Relaxed structures from a DFT study of the aqueous oxidation of the Si-Si bond of SiH2(OH)-Si(OH)3 (a cluster model of silicon) by HO2⁻; 3 further explicit waters, multistep oxidation

They can include metastable forms and fragments. Learned potentials proposed many of the starting structures.

The reactants' complex (13 H, 9 O and 2 Si atoms, charge -1, singlet), relaxed in B3LYP-D4 in a continuum of water:
24
pbc="F F F"
O -2.374 -0.865 1.494
Si -1.671 0.616 1.805
Si -0.486 1.407 -0.07
O -1.46 1.24 -1.418
O 0.911 0.653 -0.304
O -0.344 3.047 0.179
O 0.825 -1.039 -2.28
O -0.596 -1.305 -2.254
O 3.17 2.025 -0.645
O -0.725 -2.574 0.123
O 1.513 -1.485 1.112
H -1.828 -1.534 1.014
H -2.803 1.507 2.185
H -0.788 0.52 3.007
H -1.344 0.365 -1.851
H -0.699 -1.874 -1.442
H 0.172 3.559 -0.464
H 0.923 -0.346 -1.54
H 3.169 2.3 -1.574
H 2.314 1.522 -0.53
H -0.794 -3.536 0.221
H 0.142 -2.306 0.54
H 1.45 -1.277 2.056
H 1.323 -0.62 0.634

The products' complex (13 H, 9 O and 2 Si atoms, charge -1, singlet), relaxed in B3LYP-D4 in a continuum of water:
24
pbc="F F F"
O 1.287 0.133 -1.492
Si -0.043 0.643 -2.216
Si -1.63 1.495 0.378
O -2.987 2.424 0.414
O -0.453 2.352 1.118
O -2.019 0.138 1.19
O 1.134 -2.076 -0.188
O -1.227 1.137 -1.156
O 1.835 -1.098 2.266
O 1.965 1.298 0.792
O -1.547 -2.249 0.088
H -0.565 -2.264 -0.059
H -0.691 -0.421 -3.038
H 0.206 1.819 -3.101
H -2.904 3.344 0.123
H 0.481 1.993 1.048
H -1.859 -0.746 0.757
H 1.771 0.881 -0.102
H 1.633 -1.563 1.416
H 2.689 -1.454 2.552
H 1.998 0.529 1.404
H 1.229 -1.227 -0.757
H -1.936 -2.315 -0.797
H 1.631 -2.773 -0.64

An intermediate (13 H, 9 O and 2 Si atoms, charge -1, singlet), relaxed in B3LYP-D4 in a continuum of water:
24
pbc="F F F"
O -0.746 1.701 -0.822
Si -0.297 -0.025 -1.296
Si -0.108 -0.645 0.978
O -1.536 -0.555 1.81
O 0.305 -2.242 1.169
O 1.08 0.224 1.738
O 0.294 -1.733 -1.874
O -0.658 -2.782 -1.533
O -2.676 1.82 1.05
O 2.428 -2.696 -0.53
O 1.053 2.805 0.824
H -0.957 2.265 -1.582
H 0.916 0.42 -2.049
H -1.585 -0.235 -2.018
H -2.045 0.279 1.657
H 1.173 -2.485 0.768
H 1.161 1.178 1.486
H -0.486 -2.929 -0.579
H -1.999 1.884 0.321
H -2.469 2.549 1.654
H 1.758 -2.31 -1.157
H 3.139 -2.04 -0.482
H 0.401 2.506 0.132
H 1.854 3.045 0.333

An intermediate (13 H, 9 O and 2 Si atoms, charge -1, singlet), relaxed in B3LYP-D4 in a continuum of water:
24
pbc="F F F"
O 0.786 -1.033 2.339
Si -0.788 -0.662 1.91
Si -0.923 0.975 0.188
O -0.102 2.086 1.25
O 0.211 1.233 -1.061
O -2.332 1.89 -0.04
O -1.729 -0.382 -0.765
O -2.207 0.016 -2.1
O 0.102 -2.283 -1.456
O 2.273 -1.687 0.168
O 2.861 0.921 -0.607
H 1.378 -1.289 1.582
H -1.4 -0.127 3.162
H -1.511 -1.939 1.628
H 0.235 2.891 0.826
H -0.013 0.776 -1.886
H -2.293 2.773 0.352
H -2.777 0.777 -1.878
H -0.276 -3.15 -1.248
H -0.599 -1.629 -1.201
H 1.54 -1.925 -0.449
H 2.567 -0.792 -0.123
H 1.9 1.111 -0.76
H 3.099 1.448 0.17
